Relaxed crystal structures

Sc4Se3S2 (C2/m), relaxed in r2SCAN:
{"group": "C2/m", "cell": {"a": 12.704, "b": 3.807, "c": 9.387, "beta": 121.43}, "sites": [["Sc", "4i", 0.2068, 0, 0.3174], ["Sc", "4i", 0.4061, 0, 0.1097], ["Se", "2a", 0, 0, 0], ["Se", "4i", 0.196, 0, 0.7941], ["S", "4i", 0.3929, 0, 0.6085]]}

Sc4Te2Se3 (C2/m), relaxed in r2SCAN:
{"group": "C2/m", "cell": {"a": 13.01, "b": 3.91, "c": 9.737, "beta": 118.49}, "sites": [["Sc", "4i", 0.2, 0, 0.2895], ["Sc", "4i", 0.3959, 0, 0.0947], ["Se", "2a", 0, 0, 0], ["Se", "4i", 0.2025, 0, 0.8085], ["Te", "4i", 0.4046, 0, 0.598]]}

Y4Se3S2 (C2/m), relaxed in r2SCAN:
{"group": "C2/m", "cell": {"a": 13.443, "b": 4.042, "c": 9.968, "beta": 121.56}, "sites": [["Y", "4i", 0.2081, 0, 0.3131], ["Y", "4i", 0.4064, 0, 0.1076], ["Se", "2a", 0, 0, 0], ["Se", "4i", 0.1934, 0, 0.7931], ["S", "4i", 0.39, 0, 0.6108]]}

Y4Se3S2 (C2/m), relaxed in PBEsol:
{"group": "C2/m", "cell": {"a": 13.226, "b": 3.992, "c": 9.858, "beta": 121.59}, "sites": [["Y", "4i", 0.2071, 0, 0.3129], ["Y", "4i", 0.4047, 0, 0.1057], ["Se", "2a", 0, 0, 0], ["Se", "4i", 0.1915, 0, 0.7898], ["S", "4i", 0.392, 0, 0.6099]]}

Sc4Te3S2 (C2/m), relaxed in r2SCAN:
{"group": "C2/m", "cell": {"a": 13.565, "b": 4.023, "c": 10.065, "beta": 124.17}, "sites": [["Sc", "4i", 0.208, 0, 0.3319], ["Sc", "4i", 0.4111, 0, 0.1161], ["Te", "2a", 0, 0, 0], ["Te", "4i", 0.1874, 0, 0.7795], ["S", "4i", 0.3858, 0, 0.6161]]}

Y4Te3S2 (C2/m), relaxed in r2SCAN:
{"group": "C2/m", "cell": {"a": 14.239, "b": 4.247, "c": 10.627, "beta": 124.17}, "sites": [["Y", "4i", 0.2106, 0, 0.3261], ["Y", "4i", 0.4094, 0, 0.1112], ["Te", "2a", 0, 0, 0], ["Te", "4i", 0.1833, 0, 0.7767], ["S", "4i", 0.3833, 0, 0.6191]]}

Sc4Te5 (C2/m), relaxed in r2SCAN:
{"group": "C2/m", "cell": {"a": 13.792, "b": 4.133, "c": 10.187, "beta": 120.02}, "sites": [["Sc", "4i", 0.2011, 0, 0.309], ["Sc", "4i", 0.3992, 0, 0.1007], ["Te", "2a", 0, 0, 0], ["Te", "4i", 0.1988, 0, 0.7966], ["Te", "4i", 0.4023, 0, 0.6006]]}

Sc4Se2S3 (C2/m), relaxed in r2SCAN:
{"group": "C2/m", "cell": {"a": 12.324, "b": 3.712, "c": 9.164, "beta": 118.8}, "sites": [["Sc", "4i", 0.2028, 0, 0.2989], ["Sc", "4i", 0.3998, 0, 0.1005], ["S", "2a", 0, 0, 0], ["S", "4i", 0.2039, 0, 0.8085], ["Se", "4i", 0.4021, 0, 0.5993]]}
